Relaxed structures: I4/mcm Mo2B(001) on Pnma YScO3(001)

3 cells of Mo2B(001) on 2 of YScO3(001), with [010] along [100]; the film is strained by +3.3% and −5.0% in the plane and +0.6% along its normal. The learned potential PET-MAD placed the film on the substrate, for up to three pairs of terminations. DFT then relaxed up to 6 Å on each side of the interface, with the rest of the substrate held and the rest of the film rigid, and the same atoms of each slab alone.

The interface (30 B, 60 Mo, 84 O, 28 Sc and 28 Y atoms), relaxed in r2SCAN+rVV10:
230
Lattice="5.7148 0 0 0 15.7767 0 0 0 43.2" pbc="T T F"
O 2.092 0.181 6.659
O 2.09 3.762 6.655
O 2.092 8.069 6.659
O 2.09 11.65 6.655
O 0.326 5.915 6.925
O 0.326 13.804 6.925
Y 3.076 1.974 7.396
Sc 0.224 3.983 7.44
Y 2.609 5.918 7.427
Sc 0.224 7.848 7.445
Y 3.076 9.862 7.396
Sc 0.224 11.872 7.44
Y 2.609 13.807 7.427
Sc 0.224 15.736 7.445
O 5.346 1.972 7.691
O 5.346 9.86 7.691
O 4.062 4.486 8.512
O 4.067 7.343 8.514
O 4.062 12.374 8.512
O 4.067 15.231 8.514
O 1.082 4.363 9.203
O 1.086 7.458 9.202
O 1.082 12.252 9.203
O 1.086 15.346 9.202
O 2.532 1.971 9.47
O 2.532 9.86 9.47
Y 5.357 5.912 9.981
Y 5.357 13.8 9.981
Sc 2.9 3.961 10.147
Sc 2.902 7.87 10.148
Sc 2.9 11.849 10.147
Sc 2.902 15.758 10.148
Y 0.382 1.973 10.258
Y 0.382 9.862 10.258
O 3.196 5.916 10.849
O 3.196 13.805 10.849
O 4.611 0.572 11.187
O 4.612 3.376 11.187
O 4.611 8.46 11.187
O 4.612 11.264 11.187
O 1.756 0.532 11.819
O 1.756 3.413 11.819
O 1.756 8.42 11.819
O 1.756 11.301 11.819
O 0.326 5.916 12.143
O 0.326 13.805 12.143
Y 3.221 1.972 12.742
Y 3.221 9.86 12.742
Sc 0 0 12.845
Sc 0 3.944 12.845
Sc 0 7.888 12.845
Sc 0 11.832 12.845
Y 2.494 5.916 12.947
Y 2.494 13.805 12.947
O 5.389 1.972 13.547
O 5.389 9.86 13.547
O 3.959 4.476 13.87
O 3.959 7.357 13.87
O 3.959 12.364 13.87
O 3.959 15.245 13.87
O 1.102 4.476 14.528
O 1.102 7.357 14.528
O 1.102 12.364 14.528
O 1.102 15.245 14.528
O 2.531 1.972 14.851
O 2.531 9.86 14.851
Y 5.351 5.916 15.451
Y 5.351 13.805 15.451
Sc 2.857 0 15.553
Sc 2.857 3.944 15.553
Sc 2.857 7.888 15.553
Sc 2.857 11.832 15.553
Y 0.364 1.972 15.656
Y 0.364 9.86 15.656
O 3.183 5.916 16.255
O 3.183 13.805 16.255
O 4.613 0.532 16.578
O 4.613 3.413 16.578
O 4.613 8.42 16.578
O 4.613 11.301 16.578
O 1.756 0.532 17.236
O 1.756 3.413 17.236
O 1.756 8.42 17.236
O 1.756 11.301 17.236
O 0.326 5.916 17.56
O 0.326 13.805 17.56
Y 3.221 1.972 18.159
Y 3.221 9.86 18.159
Sc 0 0 18.262
Sc 0 3.944 18.262
Sc 0 7.888 18.262
Sc 0 11.832 18.262
Y 2.494 5.916 18.364
Y 2.494 13.805 18.364
O 5.389 1.972 18.964
O 5.389 9.86 18.964
O 3.959 4.476 19.287
O 3.959 7.357 19.287
O 3.959 12.364 19.287
O 3.959 15.245 19.287
O 1.121 4.483 19.91
O 1.088 12.38 19.93
O 1.11 15.254 19.913
O 1.075 7.351 19.962
O 2.532 1.973 20.256
O 2.512 9.855 20.285
Y 5.342 13.843 20.819
Sc 2.866 0.037 20.915
Sc 2.861 3.923 20.947
Y 5.356 5.855 20.876
Sc 2.816 7.885 20.972
Sc 2.812 11.826 20.954
Y 0.357 1.967 21.092
Y 0.275 9.846 21.139
O 3.168 13.804 21.539
O 3.171 5.917 21.603
O 4.642 3.423 21.942
O 4.613 0.511 21.998
O 4.487 8.461 22.183
O 4.482 11.277 22.163
O 1.751 0.462 22.613
O 1.69 3.402 22.594
O 1.58 8.445 22.629
O 1.567 11.275 22.583
O 0.295 13.814 22.934
O 0.294 5.921 23.018
Y 3.234 1.968 23.53
Y 3.035 9.89 23.528
Y 2.533 14.063 23.607
Y 2.524 5.766 23.708
Sc 5.686 11.97 23.739
Sc 0.019 15.759 23.74
Sc 5.713 3.907 23.776
Sc 5.66 7.807 23.798
O 3.768 4.085 24.319
O 5.518 1.923 24.428
O 3.858 15.569 24.587
O 5.054 9.934 24.789
O 3.692 12.569 24.848
O 3.727 7.35 24.85
Mo 4.618 1.079 26.274
Mo 1.555 1.896 26.324
Mo 3.569 3.869 26.316
Mo 0.945 9.826 26.302
Mo 1.849 12.468 26.298
Mo 1.934 7.275 26.405
Mo 3.788 9.111 26.408
Mo 4.755 11.666 26.427
Mo 3.852 14.332 26.369
Mo 0.985 14.922 26.448
Mo 4.776 6.426 26.462
Mo 0.878 4.662 26.562
B 2.774 0.252 27.427
B 5.467 2.884 27.404
B 0.013 8.134 27.515
B 2.793 10.75 27.491
B 2.811 5.516 27.644
B 5.641 13.325 27.621
Mo 0.877 1.11 28.68
Mo 3.709 1.975 28.656
Mo 4.644 4.581 28.733
Mo 3.826 7.255 28.749
Mo 1.829 8.989 28.739
Mo 4.68 9.864 28.747
Mo 0.954 11.583 28.72
Mo 3.762 12.472 28.744
Mo 1.843 14.243 28.737
Mo 4.649 15.137 28.712
Mo 1.757 3.698 28.766
Mo 0.923 6.38 28.772
B 2.773 0.233 29.931
B 2.786 5.48 29.877
B 5.652 13.358 29.857
B 5.606 2.833 29.952
B 5.662 8.123 29.977
B 2.809 10.735 29.974
Mo 4.635 1.108 31.112
Mo 1.777 1.957 31.124
Mo 3.761 3.733 31.127
Mo 0.915 4.599 31.135
Mo 4.65 6.348 31.132
Mo 1.807 7.223 31.137
Mo 3.79 8.987 31.142
Mo 0.935 9.856 31.134
Mo 4.674 11.628 31.133
Mo 1.789 12.488 31.129
Mo 3.78 14.251 31.121
Mo 0.907 15.106 31.116
B 2.786 0.22 32.316
B 5.643 2.848 32.319
B 2.786 5.478 32.316
B 5.643 8.107 32.319
B 2.786 10.737 32.316
B 5.643 13.366 32.319
Mo 0.909 1.105 33.52
Mo 3.766 1.963 33.52
Mo 1.802 3.738 33.519
Mo 4.659 4.59 33.519
Mo 0.909 6.364 33.52
Mo 3.766 7.222 33.52
Mo 1.802 8.996 33.519
Mo 4.659 9.849 33.519
Mo 0.909 11.623 33.52
Mo 3.766 12.481 33.52
Mo 1.802 14.255 33.519
Mo 4.659 15.108 33.519
B 2.785 0.218 34.716
B 5.644 2.849 34.715
B 2.785 5.477 34.716
B 5.644 8.108 34.715
B 2.785 10.736 34.716
B 5.644 13.367 34.715
Mo 4.659 1.099 35.876
Mo 1.799 1.969 35.876
Mo 3.767 3.727 35.877
Mo 0.91 4.598 35.879
Mo 4.659 6.357 35.876
Mo 1.799 7.228 35.876
Mo 3.767 8.985 35.877
Mo 0.91 9.857 35.879
Mo 4.659 11.616 35.876
Mo 1.799 12.487 35.876
Mo 3.767 14.244 35.877
Mo 0.91 15.116 35.879
B 2.785 0.219 36.577
B 5.642 2.846 36.58
B 2.785 5.478 36.577
B 5.642 8.105 36.58
B 2.785 10.737 36.577
B 5.642 13.364 36.58

The strained slab of I4/mcm Mo2B(001) alone (30 B and 60 Mo atoms), relaxed in r2SCAN+rVV10:
90
Lattice="5.7148 0 0 0 15.7767 0 0 0 24" pbc="T T F"
Mo 4.63 1.06 6.927
Mo 1.903 1.856 6.919
Mo 3.677 3.817 6.919
Mo 0.951 4.613 6.927
Mo 4.63 6.319 6.927
Mo 1.902 7.115 6.92
Mo 3.679 9.076 6.92
Mo 0.952 9.872 6.927
Mo 4.63 11.578 6.927
Mo 1.903 12.374 6.919
Mo 3.678 14.335 6.919
Mo 0.951 15.131 6.927
B 5.647 2.837 7.836
B 5.647 8.096 7.836
B 5.648 13.355 7.836
B 2.791 0.207 8.161
B 2.791 5.466 8.161
B 2.791 10.725 8.161
Mo 0.897 1.12 9.216
Mo 3.807 1.978 9.228
Mo 1.774 3.694 9.227
Mo 4.684 4.553 9.216
Mo 0.897 6.379 9.216
Mo 3.807 7.237 9.228
Mo 1.774 8.953 9.228
Mo 4.684 9.812 9.216
Mo 0.897 11.638 9.216
Mo 3.807 12.496 9.227
Mo 1.774 14.212 9.227
Mo 4.684 15.071 9.216
B 2.79 0.207 10.332
B 2.79 5.466 10.333
B 2.79 10.725 10.333
B 5.648 2.837 10.523
B 5.648 8.095 10.523
B 5.648 13.354 10.523
Mo 4.638 1.075 11.62
Mo 1.813 1.939 11.622
Mo 3.767 3.733 11.622
Mo 0.943 4.598 11.62
Mo 4.638 6.334 11.62
Mo 1.813 7.198 11.622
Mo 3.767 8.992 11.622
Mo 0.943 9.857 11.62
Mo 4.638 11.593 11.62
Mo 1.813 12.457 11.622
Mo 3.767 14.251 11.622
Mo 0.943 15.116 11.619
B 2.792 0.207 12.81
B 5.648 2.836 12.813
B 2.792 5.466 12.81
B 5.648 8.095 12.813
B 2.792 10.725 12.81
B 5.648 13.354 12.813
Mo 0.914 1.093 14.014
Mo 3.771 1.951 14.014
Mo 1.807 3.725 14.013
Mo 4.664 4.578 14.014
Mo 0.914 6.352 14.014
Mo 3.771 7.21 14.014
Mo 1.807 8.984 14.013
Mo 4.664 9.837 14.014
Mo 0.914 11.611 14.014
Mo 3.771 12.469 14.014
Mo 1.807 14.243 14.013
Mo 4.664 15.096 14.014
B 2.79 0.206 15.21
B 5.649 2.837 15.209
B 2.79 5.465 15.21
B 5.649 8.096 15.209
B 2.79 10.724 15.21
B 5.649 13.354 15.209
Mo 4.664 1.086 16.37
Mo 1.804 1.957 16.37
Mo 3.772 3.714 16.371
Mo 0.915 4.586 16.373
Mo 4.664 6.345 16.37
Mo 1.804 7.216 16.37
Mo 3.772 8.973 16.371
Mo 0.915 9.845 16.373
Mo 4.664 11.604 16.37
Mo 1.804 12.475 16.37
Mo 3.772 14.232 16.371
Mo 0.915 15.104 16.373
B 2.79 0.207 17.071
B 5.647 2.834 17.074
B 2.79 5.466 17.071
B 5.647 8.093 17.074
B 2.79 10.725 17.071
B 5.647 13.352 17.074

The interface (30 B, 60 Mo, 84 O, 28 Sc and 28 Y atoms), relaxed in r2SCAN+rVV10:
230
Lattice="5.7148 0 0 0 15.7767 0 0 0 43.2" pbc="T T F"
O 2.092 0.181 6.596
O 2.09 3.762 6.593
O 2.092 8.069 6.596
O 2.09 11.65 6.593
O 0.326 5.915 6.862
O 0.326 13.804 6.862
Y 3.076 1.974 7.333
Y 3.076 9.862 7.333
Sc 0.224 3.983 7.377
Y 2.609 5.918 7.364
Sc 0.224 7.848 7.382
Sc 0.224 11.872 7.377
Y 2.609 13.807 7.364
Sc 0.224 15.736 7.382
O 5.346 1.972 7.629
O 5.346 9.86 7.629
O 4.062 4.486 8.449
O 4.062 12.374 8.449
O 4.067 7.343 8.452
O 4.067 15.231 8.452
O 1.082 4.363 9.14
O 1.086 7.458 9.139
O 1.082 12.252 9.14
O 1.086 15.346 9.139
O 2.532 1.971 9.408
O 2.532 9.86 9.408
Y 5.357 5.912 9.918
Y 5.357 13.8 9.918
Sc 2.9 3.961 10.084
Sc 2.902 7.87 10.085
Sc 2.9 11.849 10.084
Sc 2.902 15.758 10.085
Y 0.382 1.973 10.195
Y 0.382 9.862 10.195
O 3.196 5.916 10.786
O 3.196 13.805 10.786
O 4.611 0.572 11.124
O 4.612 3.376 11.124
O 4.611 8.46 11.124
O 4.612 11.264 11.124
O 1.756 0.532 11.757
O 1.756 3.413 11.757
O 1.756 8.42 11.757
O 1.756 11.301 11.757
O 0.326 5.916 12.08
O 0.326 13.805 12.08
Y 3.221 1.972 12.68
Y 3.221 9.86 12.68
Sc 0 0 12.782
Sc 0 3.944 12.782
Sc 0 7.888 12.782
Sc 0 11.832 12.782
Y 2.494 5.916 12.884
Y 2.494 13.805 12.884
O 5.389 1.972 13.484
O 5.389 9.86 13.484
O 3.959 4.476 13.807
O 3.959 7.357 13.807
O 3.959 12.364 13.807
O 3.959 15.245 13.807
O 1.102 4.476 14.465
O 1.102 7.357 14.465
O 1.102 12.364 14.465
O 1.102 15.245 14.465
O 2.531 1.972 14.788
O 2.531 9.86 14.788
Y 5.351 5.916 15.388
Y 5.351 13.805 15.388
Sc 2.857 0 15.491
Sc 2.857 3.944 15.491
Sc 2.857 7.888 15.491
Sc 2.857 11.832 15.491
Y 0.364 1.972 15.593
Y 0.364 9.86 15.593
O 3.183 5.916 16.193
O 3.183 13.805 16.193
O 4.613 0.532 16.516
O 4.613 3.413 16.516
O 4.613 8.42 16.516
O 4.613 11.301 16.516
O 1.756 0.532 17.174
O 1.756 3.413 17.174
O 1.756 8.42 17.174
O 1.756 11.301 17.174
O 0.326 5.916 17.497
O 0.326 13.805 17.497
Y 3.221 1.972 18.096
Y 3.221 9.86 18.096
Sc 0 0 18.199
Sc 0 3.944 18.199
Sc 0 7.888 18.199
Sc 0 11.832 18.199
Y 2.494 5.916 18.301
Y 2.494 13.805 18.301
O 5.389 1.972 18.901
O 5.389 9.86 18.901
O 3.959 4.476 19.224
O 3.959 7.357 19.224
O 3.959 12.364 19.224
O 3.959 15.245 19.224
O 1.142 12.396 19.827
O 1.075 4.455 19.895
O 1.106 7.341 19.855
O 1.087 15.244 19.889
O 2.53 1.979 20.219
O 2.52 9.853 20.213
Y 5.358 5.949 20.819
Y 5.38 13.732 20.828
Sc 2.842 3.946 20.879
Sc 2.846 7.917 20.861
Sc 2.86 11.819 20.876
Sc 2.833 15.77 20.883
Y 0.315 2.006 21.034
Y 0.335 9.829 21.077
O 3.17 5.906 21.468
O 3.2 13.82 21.563
O 4.655 11.353 21.849
O 4.582 8.334 21.949
O 4.515 0.579 22.064
O 4.543 3.426 22.08
O 1.634 0.602 22.517
O 1.695 11.299 22.511
O 1.652 3.449 22.559
O 1.7 8.302 22.597
O 0.284 5.911 22.95
O 0.394 13.822 22.938
Y 3.109 2.023 23.413
Y 2.526 6.127 23.523
Y 3.198 9.902 23.473
Sc 0.004 0.006 23.645
Sc 0.02 3.98 23.743
Sc 5.604 7.853 23.746
Sc 0.016 11.823 23.709
Y 2.579 13.707 23.658
O 5.365 9.816 24.145
O 3.818 12.06 24.272
O 5.069 1.937 24.562
O 3.613 7.755 24.609
O 4.093 4.664 24.868
O 4.196 14.977 24.9
B 1.685 0.204 25.589
B 1.585 5.571 25.745
B 1.825 10.799 25.696
Mo 3.654 1.158 26.279
Mo 0.713 2.01 26.257
Mo 2.68 3.799 26.332
Mo 5.653 9.843 26.302
Mo 3.761 11.774 26.321
Mo 3.628 6.466 26.36
Mo 2.789 8.973 26.39
Mo 5.663 14.909 26.408
Mo 2.826 14.332 26.518
Mo 5.509 4.678 26.555
Mo 0.807 7.334 26.581
Mo 0.892 12.539 26.551
B 1.721 0.301 27.434
B 4.57 2.845 27.527
B 1.831 10.718 27.511
B 1.773 5.484 27.563
B 4.616 8.147 27.651
B 4.638 13.351 27.781
Mo 5.641 1.12 28.704
Mo 2.744 1.98 28.721
Mo 0.762 3.716 28.787
Mo 3.597 4.584 28.762
Mo 5.586 6.352 28.794
Mo 2.734 7.226 28.782
Mo 0.807 9.038 28.822
Mo 3.64 9.881 28.753
Mo 5.641 11.589 28.797
Mo 2.745 12.487 28.786
Mo 0.803 14.305 28.845
Mo 3.616 15.175 28.766
B 4.616 8.132 29.926
B 4.619 13.392 29.877
B 4.608 2.846 29.955
B 1.757 5.486 30.024
B 1.783 0.263 30.062
B 1.795 10.763 30.08
Mo 3.652 1.119 31.171
Mo 0.792 1.99 31.169
Mo 2.74 3.745 31.171
Mo 5.598 4.622 31.169
Mo 3.652 6.378 31.171
Mo 0.792 7.249 31.169
Mo 2.74 9.004 31.171
Mo 5.598 9.881 31.169
Mo 3.652 11.637 31.171
Mo 0.792 12.508 31.169
Mo 2.74 14.263 31.171
Mo 5.598 15.14 31.169
B 1.769 0.24 32.296
B 1.769 5.499 32.296
B 1.769 10.758 32.296
B 4.625 2.869 32.422
B 4.625 8.128 32.422
B 4.625 13.387 32.422
Mo 5.621 1.111 33.579
Mo 2.732 1.968 33.559
Mo 0.801 3.774 33.56
Mo 3.626 4.628 33.577
Mo 5.621 6.37 33.579
Mo 2.732 7.227 33.559
Mo 0.801 9.033 33.56
Mo 3.626 9.887 33.577
Mo 5.621 11.629 33.579
Mo 2.732 12.486 33.559
Mo 0.801 14.292 33.56
Mo 3.626 15.146 33.577
B 4.625 2.869 34.687
B 4.625 8.128 34.687
B 4.625 13.387 34.687
B 1.766 0.241 34.843
B 1.766 5.5 34.843
B 1.766 10.758 34.843
Mo 3.631 1.185 35.912
Mo 0.777 2.011 35.898
Mo 2.756 3.73 35.894
Mo 5.615 4.556 35.913
Mo 3.631 6.444 35.912
Mo 0.777 7.27 35.898
Mo 2.756 8.989 35.894
Mo 5.615 9.815 35.913
Mo 3.631 11.703 35.912
Mo 0.777 12.529 35.898
Mo 2.756 14.248 35.894
Mo 5.615 15.074 35.913
B 1.764 0.24 36.634
B 1.764 5.499 36.634
B 1.764 10.757 36.634

The strained slab of I4/mcm Mo2B(001) alone (30 B and 60 Mo atoms), relaxed in r2SCAN+rVV10:
90
Lattice="5.7148 0 0 0 15.7767 0 0 0 24" pbc="T T F"
B 1.784 0.233 6.515
B 1.784 5.492 6.515
B 1.785 10.751 6.515
Mo 3.672 1.193 7.255
Mo 0.814 2.003 7.281
Mo 2.755 3.722 7.281
Mo 5.612 4.532 7.254
Mo 3.671 6.452 7.255
Mo 0.814 7.262 7.281
Mo 2.755 8.981 7.281
Mo 5.612 9.792 7.255
Mo 3.672 11.711 7.255
Mo 0.815 12.521 7.281
Mo 2.755 14.24 7.281
Mo 5.612 15.05 7.255
B 1.784 0.233 8.359
B 1.784 5.492 8.359
B 1.785 10.751 8.359
B 4.642 2.863 8.521
B 4.642 8.122 8.52
B 4.642 13.381 8.521
Mo 5.649 1.097 9.604
Mo 2.767 1.958 9.611
Mo 0.802 3.767 9.611
Mo 3.635 4.628 9.605
Mo 5.648 6.356 9.604
Mo 2.767 7.217 9.611
Mo 0.802 9.026 9.611
Mo 3.635 9.887 9.605
Mo 5.649 11.615 9.604
Mo 2.767 12.476 9.611
Mo 0.802 14.285 9.611
Mo 3.635 15.146 9.605
B 4.642 2.863 10.744
B 4.642 8.122 10.744
B 4.642 13.381 10.744
B 1.786 0.233 10.898
B 1.786 5.492 10.898
B 1.786 10.751 10.898
Mo 3.67 1.113 12.002
Mo 0.809 1.984 12
Mo 2.757 3.738 12.002
Mo 5.616 4.616 12
Mo 3.67 6.371 12.002
Mo 0.809 7.243 12
Mo 2.757 8.997 12.002
Mo 5.616 9.874 12
Mo 3.67 11.63 12.002
Mo 0.809 12.502 12
Mo 2.757 14.256 12.002
Mo 5.616 15.133 12
B 1.786 0.233 13.127
B 1.786 5.492 13.127
B 1.786 10.751 13.127
B 4.642 2.863 13.253
B 4.642 8.122 13.253
B 4.642 13.381 13.253
Mo 5.638 1.104 14.41
Mo 2.749 1.962 14.39
Mo 0.818 3.767 14.391
Mo 3.643 4.622 14.408
Mo 5.638 6.363 14.41
Mo 2.749 7.221 14.39
Mo 0.818 9.026 14.391
Mo 3.643 9.88 14.408
Mo 5.638 11.622 14.41
Mo 2.749 12.48 14.39
Mo 0.818 14.285 14.391
Mo 3.643 15.139 14.408
B 4.643 2.862 15.518
B 4.643 8.121 15.518
B 4.643 13.38 15.518
B 1.783 0.234 15.674
B 1.783 5.493 15.674
B 1.783 10.752 15.674
Mo 3.648 1.179 16.743
Mo 0.794 2.005 16.729
Mo 2.773 3.723 16.725
Mo 5.633 4.55 16.744
Mo 3.648 6.438 16.743
Mo 0.794 7.263 16.729
Mo 2.773 8.982 16.725
Mo 5.633 9.808 16.744
Mo 3.648 11.697 16.743
Mo 0.794 12.522 16.729
Mo 2.773 14.241 16.725
Mo 5.633 15.067 16.744
B 1.781 0.233 17.465
B 1.781 5.492 17.465
B 1.781 10.751 17.465

The interface (30 B, 60 Mo, 84 O, 28 Sc and 28 Y atoms), relaxed in r2SCAN+rVV10:
230
Lattice="5.7148 0 0 0 15.7767 0 0 0 43.2" pbc="T T F"
O 2.092 0.181 6.875
O 2.09 3.762 6.872
O 2.092 8.069 6.875
O 2.09 11.65 6.872
O 0.326 5.915 7.141
O 0.326 13.804 7.141
Y 3.076 1.974 7.612
Y 2.609 5.918 7.644
Y 3.076 9.862 7.612
Y 2.609 13.807 7.644
Sc 0.224 3.983 7.656
Sc 0.224 7.848 7.662
Sc 0.224 11.872 7.656
Sc 0.224 15.736 7.662
O 5.346 1.972 7.908
O 5.346 9.86 7.908
O 4.062 4.486 8.728
O 4.067 7.343 8.731
O 4.062 12.374 8.728
O 4.067 15.231 8.731
O 1.082 4.363 9.419
O 1.086 7.458 9.419
O 1.082 12.252 9.419
O 1.086 15.346 9.419
O 2.532 1.971 9.687
O 2.532 9.86 9.687
Y 5.357 5.912 10.197
Y 5.357 13.8 10.197
Sc 2.9 3.961 10.363
Sc 2.902 7.87 10.364
Sc 2.9 11.849 10.363
Sc 2.902 15.758 10.364
Y 0.382 1.973 10.474
Y 0.382 9.862 10.474
O 3.196 5.916 11.065
O 3.196 13.805 11.065
O 4.611 0.572 11.403
O 4.612 3.376 11.403
O 4.611 8.46 11.403
O 4.612 11.264 11.403
O 1.756 0.532 12.036
O 1.756 3.413 12.036
O 1.756 8.42 12.036
O 1.756 11.301 12.036
O 0.326 5.916 12.359
O 0.326 13.805 12.359
Y 3.221 1.972 12.959
Y 3.221 9.86 12.959
Sc 0 0 13.061
Sc 0 3.944 13.061
Sc 0 7.888 13.061
Sc 0 11.832 13.061
Y 2.494 5.916 13.164
Y 2.494 13.805 13.164
O 5.389 1.972 13.763
O 5.389 9.86 13.763
O 3.959 4.476 14.086
O 3.959 7.357 14.086
O 3.959 12.364 14.086
O 3.959 15.245 14.086
O 1.102 4.476 14.744
O 1.102 7.357 14.744
O 1.102 12.364 14.744
O 1.102 15.245 14.744
O 2.531 1.972 15.068
O 2.531 9.86 15.068
Y 5.351 5.916 15.667
Y 5.351 13.805 15.667
Sc 2.857 0 15.77
Sc 2.857 3.944 15.77
Sc 2.857 7.888 15.77
Sc 2.857 11.832 15.77
Y 0.364 1.972 15.872
Y 0.364 9.86 15.872
O 3.183 5.916 16.472
O 3.183 13.805 16.472
O 4.613 0.532 16.795
O 4.613 3.413 16.795
O 4.613 8.42 16.795
O 4.613 11.301 16.795
O 1.756 0.532 17.453
O 1.756 3.413 17.453
O 1.756 8.42 17.453
O 1.756 11.301 17.453
O 0.326 5.916 17.776
O 0.326 13.805 17.776
Y 3.221 1.972 18.375
Y 3.221 9.86 18.375
Sc 0 0 18.478
Sc 0 3.944 18.478
Sc 0 7.888 18.478
Sc 0 11.832 18.478
Y 2.494 5.916 18.581
Y 2.494 13.805 18.581
O 5.389 1.972 19.18
O 5.389 9.86 19.18
O 3.959 4.476 19.503
O 3.959 7.357 19.503
O 3.959 12.364 19.503
O 3.959 15.245 19.503
O 1.095 4.474 20.149
O 1.136 7.359 20.142
O 1.148 12.377 20.129
O 1.102 15.247 20.153
O 2.512 1.973 20.492
O 2.55 9.848 20.515
Y 5.339 5.943 21.042
Y 5.346 13.775 21.076
Sc 2.846 0.013 21.163
Sc 2.841 3.92 21.156
Sc 2.878 7.904 21.192
Sc 2.865 11.821 21.215
Y 0.333 1.981 21.302
Y 0.362 9.864 21.294
O 3.177 5.899 21.793
O 3.163 13.82 21.845
O 4.762 11.499 22.038
O 4.742 8.227 22.088
O 4.617 0.519 22.184
O 4.562 3.4 22.222
O 1.674 11.182 22.849
O 1.703 0.523 22.885
O 1.695 3.501 22.895
O 1.814 8.271 22.992
O 0.286 5.877 23.205
O 0.335 13.828 23.255
Y 3.164 1.998 23.826
Y 2.465 5.778 23.822
Sc 5.685 7.795 23.813
Sc 5.661 11.877 23.811
Sc 5.618 0.048 23.923
Sc 5.569 3.955 23.944
Y 2.514 14.007 23.928
Y 2.962 9.835 24.153
O 5.331 9.829 24.205
O 3.642 12.125 24.424
O 5.331 2.022 24.557
O 3.777 15.568 24.651
O 3.706 4.324 24.757
O 3.902 7.476 24.875
B 0.062 9.774 25.604
B 3.166 12.08 25.78
B 3.09 7.079 26.035
B 0.363 4.326 26.278
B 0.333 14.657 26.252
B 3.039 1.632 26.367
Mo 5.087 2.451 26.765
Mo 4.054 5.154 26.829
Mo 4.061 15.562 26.782
Mo 4.994 8.013 26.858
Mo 1.2 0.73 27.01
Mo 2.187 3.425 27.017
Mo 1.224 6.124 26.951
Mo 1.198 11.197 26.972
Mo 2.132 13.718 27.03
Mo 1.942 8.696 27.06
Mo 4.038 10.496 27.138
Mo 4.939 12.962 27.112
B 3.182 6.932 27.979
B 3.17 1.609 28.109
B 0.21 4.27 28.052
B 0.223 14.787 28.114
B 0.164 9.533 28.396
B 3.056 12.156 28.47
Mo 4.959 0.779 29.32
Mo 1.243 2.559 29.332
Mo 4.103 3.4 29.293
Mo 2.088 5.17 29.32
Mo 4.932 6.004 29.314
Mo 2.092 15.706 29.348
Mo 1.228 7.736 29.358
Mo 4.021 8.575 29.365
Mo 2.082 10.393 29.421
Mo 4.969 11.3 29.447
Mo 1.19 13.09 29.394
Mo 4.099 13.973 29.374
B 0.204 9.496 30.5
B 3.081 12.188 30.499
B 3.1 1.661 30.577
B 0.227 4.287 30.582
B 3.083 6.881 30.637
B 0.225 14.823 30.623
Mo 1.202 0.774 31.755
Mo 4.971 2.53 31.756
Mo 2.11 3.401 31.755
Mo 4.058 5.155 31.757
Mo 1.202 6.033 31.755
Mo 4.971 7.788 31.756
Mo 2.11 8.66 31.755
Mo 4.058 10.414 31.757
Mo 1.202 11.292 31.755
Mo 4.971 13.047 31.756
Mo 2.11 13.918 31.755
Mo 4.058 15.673 31.757
B 3.087 1.65 32.914
B 0.227 4.28 32.93
B 3.087 6.909 32.914
B 0.227 9.539 32.93
B 3.087 12.168 32.914
B 0.227 14.797 32.93
Mo 4.95 0.754 34.152
Mo 1.215 2.546 34.152
Mo 4.067 3.381 34.153
Mo 2.101 5.182 34.153
Mo 4.95 6.013 34.152
Mo 1.215 7.805 34.152
Mo 4.067 8.64 34.153
Mo 2.101 10.441 34.153
Mo 4.95 11.272 34.152
Mo 1.215 13.064 34.152
Mo 4.067 13.899 34.153
Mo 2.101 15.7 34.153
B 0.228 4.281 35.448
B 0.228 9.54 35.448
B 0.228 14.799 35.448
B 3.082 1.649 35.496
B 3.082 6.908 35.496
B 3.082 12.167 35.496
Mo 1.166 0.758 36.45
Mo 4.042 5.162 36.448
Mo 1.166 6.017 36.45
Mo 4.042 10.42 36.448
Mo 1.166 11.276 36.45
Mo 4.042 15.679 36.448
Mo 4.995 2.552 36.45
Mo 2.116 3.391 36.453
Mo 4.995 7.811 36.45
Mo 2.116 8.65 36.453
Mo 4.995 13.07 36.45
Mo 2.116 13.909 36.453
